Relaxed structures: P6/mmm Li3N(10-10) on Cmc21 K2S3(010)

4 cells of Li3N(10-10) on 1 of K2S3(010), with [1-210] along [100]; the film is strained by +0.7% and −4.7% in the plane and +0.4% along its normal. The learned potential PET-MAD placed the film on the substrate, for up to three pairs of terminations. DFT then relaxed up to 6 Å on each side of the interface, with the rest of the substrate held and the rest of the film rigid, and the same atoms of each slab alone.

The interface (16 K, 96 Li, 32 N and 24 S atoms), relaxed in r2SCAN+rVV10:
168
Lattice="7.2722 0 0 0 7.3464 0 0 0 57.6" pbc="T T F"
K 7.259 7.215 6.968
K 3.628 2.218 7.12
S 1.964 4.879 7.568
S 5.305 4.864 7.576
S 3.638 6.049 8.003
S 7.269 2.369 8.92
S 1.675 1.192 9.366
S 5.589 1.197 9.362
K 0.001 5.654 9.963
K 3.631 3.748 10.236
K 3.636 0.01 11.704
K 0 2.042 12.004
S 1.663 4.859 12.552
S 5.609 4.859 12.552
S 0 6.037 13.003
S 3.636 2.363 13.874
S 1.973 1.186 14.324
S 5.3 1.186 14.324
K 3.636 5.715 14.873
K 0 3.683 15.172
K 0 0.01 16.64
K 3.636 2.042 16.939
S 1.973 4.859 17.488
S 5.3 4.859 17.488
S 3.636 6.037 17.939
S 0 2.363 18.809
S 1.663 1.186 19.26
S 5.609 1.186 19.26
K 0 5.715 19.808
K 3.674 3.673 20.062
K 3.63 7.319 21.514
K 7.221 1.97 21.933
S 1.744 4.821 22.278
S 5.661 4.87 22.397
S 0.101 5.989 22.849
S 3.698 2.27 23.739
S 2.083 0.993 24.161
S 5.428 1.441 24.622
K 3.721 5.538 24.735
K 0.505 3.634 24.943
Li 3.416 1.719 26.345
Li 1.56 7.302 26.581
Li 5.439 0.044 26.65
Li 5.375 3.214 26.725
N 3.645 3.338 27.639
Li 3.611 5.268 27.624
Li 7.085 5.341 27.613
N 3.528 7.197 27.634
Li 7.169 1.673 27.69
N 7.061 3.508 27.667
N 7.16 7.181 27.727
Li 1.726 3.475 27.779
Li 3.621 1.598 28.463
Li 1.71 7.062 28.695
Li 5.362 7.053 28.739
Li 5.384 3.537 28.851
Li 0.184 3.502 29.648
Li 3.286 3.64 29.719
Li 3.517 6.918 29.816
Li 7.178 7.223 29.77
Li 1.73 1.647 30.827
Li 5.334 1.647 30.832
N 5.295 3.482 30.85
N 1.716 7.141 30.794
N 5.327 7.14 30.795
N 1.702 3.483 30.93
Li 1.625 5.309 30.883
Li 5.403 5.301 30.869
Li 3.511 3.476 31.865
Li 7.147 3.476 31.865
Li 3.511 7.149 31.865
Li 7.147 7.149 31.865
Li 1.693 3.476 32.911
Li 5.329 3.476 32.911
Li 1.693 7.149 32.911
Li 5.329 7.149 32.911
Li 3.511 1.64 33.959
Li 7.147 1.64 33.959
N 3.511 3.476 33.959
N 7.147 3.476 33.959
Li 3.511 5.313 33.959
Li 7.147 5.313 33.959
N 3.511 7.149 33.959
N 7.147 7.149 33.959
Li 1.693 3.476 35.005
Li 5.329 3.476 35.005
Li 1.693 7.149 35.005
Li 5.329 7.149 35.005
Li 3.511 3.476 36.053
Li 7.147 3.476 36.053
Li 3.511 7.149 36.053
Li 7.147 7.149 36.053
Li 1.693 1.64 37.099
Li 5.329 1.64 37.099
N 1.693 3.476 37.099
N 5.329 3.476 37.099
Li 1.693 5.313 37.099
Li 5.329 5.313 37.099
N 1.693 7.149 37.099
N 5.329 7.149 37.099
Li 3.511 3.476 38.147
Li 7.147 3.476 38.147
Li 3.511 7.149 38.147
Li 7.147 7.149 38.147
Li 1.693 3.476 39.194
Li 5.329 3.476 39.194
Li 1.693 7.149 39.194
Li 5.329 7.149 39.194
Li 3.511 1.64 40.24
Li 7.147 1.64 40.24
N 3.511 3.476 40.24
N 7.147 3.476 40.24
Li 3.511 5.313 40.24
Li 7.147 5.313 40.24
N 3.511 7.149 40.24
N 7.147 7.149 40.24
Li 1.693 3.476 41.287
Li 5.329 3.476 41.287
Li 1.693 7.149 41.287
Li 5.329 7.149 41.287
Li 3.511 3.476 42.334
Li 7.147 3.476 42.334
Li 3.511 7.149 42.334
Li 7.147 7.149 42.334
Li 1.693 1.64 43.381
Li 5.329 1.64 43.381
N 1.693 3.476 43.381
N 5.329 3.476 43.381
Li 1.693 5.313 43.381
Li 5.329 5.313 43.381
N 1.693 7.149 43.381
N 5.329 7.149 43.381
Li 3.511 3.476 44.428
Li 7.147 3.476 44.428
Li 3.511 7.149 44.428
Li 7.147 7.149 44.428
Li 1.693 3.476 45.475
Li 5.329 3.476 45.475
Li 1.693 7.149 45.475
Li 5.329 7.149 45.475
Li 3.512 1.64 46.501
Li 7.148 1.64 46.501
N 3.512 3.477 46.499
N 7.148 3.477 46.499
Li 3.512 5.313 46.501
Li 7.148 5.313 46.501
N 3.512 7.15 46.499
N 7.148 7.15 46.499
Li 1.69 3.476 47.546
Li 5.326 3.476 47.546
Li 1.69 7.149 47.546
Li 5.326 7.149 47.546
Li 3.51 3.473 48.565
Li 7.146 3.473 48.565
Li 3.51 7.146 48.565
Li 7.146 7.146 48.565
N 1.694 3.474 49.605
N 5.33 3.474 49.605
N 1.694 7.148 49.605
N 5.33 7.148 49.605
Li 1.698 1.639 49.683
Li 5.334 1.639 49.683
Li 1.698 5.312 49.683
Li 5.334 5.312 49.683
Li 3.515 3.471 50.661
Li 7.152 3.471 50.661
Li 3.515 7.144 50.661
Li 7.152 7.144 50.661

The strained slab of P6/mmm Li3N(10-10) alone (96 Li and 32 N atoms), relaxed in r2SCAN+rVV10:
128
Lattice="7.2722 0 0 0 7.3464 0 0 0 38.4" pbc="T T F"
Li 1.706 3.464 7.21
Li 5.342 3.464 7.21
Li 1.706 7.138 7.21
Li 5.342 7.138 7.21
Li 3.524 1.631 8.185
Li 7.16 1.631 8.185
Li 3.524 5.304 8.185
Li 7.16 5.304 8.185
N 3.523 3.468 8.265
N 7.159 3.468 8.265
N 3.523 7.141 8.265
N 7.159 7.141 8.265
Li 1.701 3.467 9.305
Li 5.337 3.467 9.305
Li 1.701 7.141 9.305
Li 5.337 7.141 9.305
Li 3.518 3.468 10.325
Li 7.155 3.468 10.325
Li 3.518 7.141 10.325
Li 7.155 7.141 10.325
Li 1.7 1.632 11.369
Li 5.337 1.632 11.369
N 1.701 3.469 11.371
N 5.337 3.469 11.371
Li 1.7 5.305 11.369
Li 5.337 5.305 11.369
N 1.701 7.142 11.371
N 5.337 7.142 11.371
Li 3.515 3.469 12.394
Li 7.151 3.469 12.394
Li 3.515 7.143 12.394
Li 7.151 7.143 12.394
Li 1.697 3.469 13.441
Li 5.333 3.469 13.441
Li 1.697 7.143 13.441
Li 5.333 7.143 13.441
Li 3.515 1.633 14.488
Li 7.151 1.633 14.488
N 3.515 3.469 14.488
N 7.151 3.469 14.488
Li 3.515 5.306 14.488
Li 7.151 5.306 14.488
N 3.515 7.143 14.488
N 7.151 7.143 14.488
Li 1.697 3.469 15.535
Li 5.333 3.469 15.535
Li 1.697 7.143 15.535
Li 5.333 7.143 15.535
Li 3.515 3.469 16.582
Li 7.151 3.469 16.582
Li 3.515 7.143 16.582
Li 7.151 7.143 16.582
Li 1.697 1.633 17.629
Li 5.333 1.633 17.629
N 1.697 3.469 17.629
N 5.333 3.469 17.629
Li 1.697 5.306 17.629
Li 5.333 5.306 17.629
N 1.697 7.143 17.629
N 5.333 7.143 17.629
Li 3.515 3.469 18.676
Li 7.151 3.469 18.676
Li 3.515 7.143 18.676
Li 7.151 7.143 18.676
Li 1.697 3.469 19.723
Li 5.333 3.469 19.723
Li 1.697 7.143 19.723
Li 5.333 7.143 19.723
Li 3.515 1.633 20.77
Li 7.151 1.633 20.77
N 3.515 3.469 20.77
N 7.151 3.469 20.77
Li 3.515 5.306 20.77
Li 7.151 5.306 20.77
N 3.515 7.143 20.77
N 7.151 7.143 20.77
Li 1.697 3.469 21.817
Li 5.333 3.469 21.817
Li 1.697 7.143 21.817
Li 5.333 7.143 21.817
Li 3.515 3.469 22.864
Li 7.151 3.469 22.864
Li 3.515 7.143 22.864
Li 7.151 7.143 22.864
Li 1.697 1.633 23.911
Li 5.333 1.633 23.911
N 1.697 3.469 23.911
N 5.333 3.469 23.911
Li 1.697 5.306 23.911
Li 5.333 5.306 23.911
N 1.697 7.143 23.911
N 5.333 7.143 23.911
Li 3.515 3.469 24.958
Li 7.151 3.469 24.958
Li 3.515 7.143 24.958
Li 7.151 7.143 24.958
Li 1.697 3.469 26.005
Li 5.333 3.469 26.005
Li 1.697 7.143 26.005
Li 5.333 7.143 26.005
Li 3.515 1.633 27.03
Li 7.151 1.633 27.03
N 3.515 3.47 27.029
N 7.152 3.47 27.029
Li 3.515 5.306 27.03
Li 7.151 5.306 27.03
N 3.515 7.143 27.029
N 7.152 7.143 27.029
Li 1.694 3.469 28.076
Li 5.33 3.469 28.076
Li 1.694 7.142 28.076
Li 5.33 7.142 28.076
Li 3.513 3.466 29.094
Li 7.149 3.466 29.094
Li 3.513 7.139 29.094
Li 7.149 7.139 29.094
N 1.698 3.467 30.134
N 5.334 3.467 30.134
N 1.698 7.141 30.134
N 5.334 7.141 30.134
Li 1.701 1.632 30.213
Li 5.337 1.632 30.213
Li 1.701 5.305 30.213
Li 5.337 5.305 30.213
Li 3.519 3.464 31.19
Li 7.155 3.464 31.19
Li 3.519 7.137 31.19
Li 7.155 7.137 31.19

The interface (16 K, 96 Li, 32 N and 24 S atoms), relaxed in r2SCAN+rVV10:
168
Lattice="7.2722 0 0 0 7.3464 0 0 0 57.6" pbc="T T F"
S 0.013 2.17 6.517
S 1.71 1.093 7.048
S 5.565 1.124 7.029
K 7.266 5.798 7.328
K 3.621 3.394 7.946
K 3.641 7.344 9.367
K 0.001 2.008 9.57
S 5.591 4.847 10.008
S 1.674 4.85 10.01
S 7.267 6.008 10.473
S 3.635 2.368 11.423
S 1.973 1.186 11.874
S 5.3 1.186 11.874
K 3.636 5.715 12.422
K 0 3.683 12.722
K 0 0.01 14.189
K 3.636 2.042 14.489
S 1.973 4.859 15.038
S 5.3 4.859 15.038
S 3.636 6.037 15.488
S 0 2.363 16.359
S 1.663 1.186 16.809
S 5.609 1.186 16.809
K 0 5.715 17.358
K 3.636 3.683 17.658
K 3.636 0.01 19.125
K 0 2.042 19.425
S 1.663 4.859 19.973
S 5.609 4.859 19.973
S 7.267 6.05 20.424
S 3.595 2.332 21.413
S 1.943 1.112 21.848
S 5.298 1.196 21.834
K 3.655 5.708 22.313
K 0.178 3.653 22.467
K 7.048 7.153 24.094
S 5.436 4.403 24.512
K 3.497 1.954 24.649
S 2.181 5.441 25.13
S 4.234 5.884 25.437
Li 5.451 3.793 26.976
Li 1.713 3.892 27.071
Li 1.699 7.128 27.054
Li 5.28 7.344 27.165
Li 7.203 1.886 27.915
Li 3.598 5.525 27.952
N 3.482 0.048 28.133
N 7.109 0.042 28.068
Li 3.467 1.882 28.069
Li 7.114 5.54 28.073
N 3.527 3.69 28.166
N 7.179 3.709 28.168
Li 1.679 0.151 29.134
Li 5.335 3.614 29.129
Li 5.31 0.176 29.205
Li 1.71 3.658 29.175
Li 7.145 0.021 30.194
Li 3.533 3.74 30.199
Li 7.15 3.679 30.202
Li 3.48 7.284 30.197
N 1.677 0.034 31.225
N 5.322 0.034 31.235
Li 1.668 5.54 31.216
Li 5.349 5.539 31.21
Li 1.713 1.873 31.254
Li 5.306 1.873 31.272
N 1.698 3.706 31.266
N 5.336 3.704 31.26
Li 3.509 0.039 32.284
Li 7.145 0.039 32.284
Li 3.509 3.712 32.284
Li 7.145 3.712 32.284
Li 1.691 0.039 33.331
Li 5.327 0.039 33.331
Li 1.691 3.712 33.331
Li 5.327 3.712 33.331
N 3.509 0.039 34.378
N 7.145 0.039 34.378
Li 3.509 1.876 34.378
Li 7.145 1.876 34.378
N 3.509 3.712 34.378
N 7.145 3.712 34.378
Li 3.509 5.549 34.378
Li 7.145 5.549 34.378
Li 1.691 0.039 35.425
Li 5.327 0.039 35.425
Li 1.691 3.712 35.425
Li 5.327 3.712 35.425
Li 3.509 0.039 36.472
Li 7.145 0.039 36.472
Li 3.509 3.712 36.472
Li 7.145 3.712 36.472
N 1.691 0.039 37.519
N 5.327 0.039 37.519
Li 1.691 1.876 37.519
Li 5.327 1.876 37.519
N 1.691 3.712 37.519
N 5.327 3.712 37.519
Li 1.691 5.549 37.519
Li 5.327 5.549 37.519
Li 3.509 0.039 38.566
Li 7.145 0.039 38.566
Li 3.509 3.712 38.566
Li 7.145 3.712 38.566
Li 1.691 0.039 39.612
Li 5.327 0.039 39.612
Li 1.691 3.712 39.612
Li 5.327 3.712 39.612
N 3.509 0.039 40.66
N 7.145 0.039 40.66
Li 3.509 1.876 40.66
Li 7.145 1.876 40.66
N 3.509 3.712 40.66
N 7.145 3.712 40.66
Li 3.509 5.549 40.66
Li 7.145 5.549 40.66
Li 1.691 0.039 41.706
Li 5.327 0.039 41.706
Li 1.691 3.712 41.706
Li 5.327 3.712 41.706
Li 3.509 0.039 42.754
Li 7.145 0.039 42.754
Li 3.509 3.712 42.754
Li 7.145 3.712 42.754
N 1.691 0.039 43.8
N 5.327 0.039 43.8
Li 1.691 1.876 43.8
Li 5.327 1.876 43.8
N 1.691 3.712 43.8
N 5.327 3.712 43.8
Li 1.691 5.549 43.8
Li 5.327 5.549 43.8
Li 3.509 0.039 44.848
Li 7.145 0.039 44.848
Li 3.509 3.712 44.848
Li 7.145 3.712 44.848
Li 1.691 0.039 45.895
Li 5.327 0.039 45.895
Li 1.691 3.712 45.895
Li 5.327 3.712 45.895
N 3.51 0.039 46.918
N 7.146 0.039 46.918
Li 3.51 1.876 46.92
Li 7.146 1.876 46.92
N 3.51 3.712 46.918
N 7.146 3.712 46.918
Li 3.51 5.549 46.92
Li 7.146 5.549 46.92
Li 1.688 0.039 47.965
Li 5.324 0.039 47.965
Li 1.688 3.712 47.965
Li 5.324 3.712 47.965
Li 3.507 0.035 48.984
Li 7.143 0.035 48.984
Li 3.507 3.709 48.984
Li 7.143 3.709 48.984
N 1.692 0.037 50.024
N 5.328 0.037 50.024
N 1.692 3.711 50.024
N 5.328 3.711 50.024
Li 1.695 1.874 50.102
Li 5.332 1.874 50.102
Li 1.695 5.548 50.102
Li 5.332 5.548 50.102
Li 3.513 0.034 51.08
Li 7.149 0.034 51.08
Li 3.513 3.707 51.08
Li 7.149 3.707 51.08
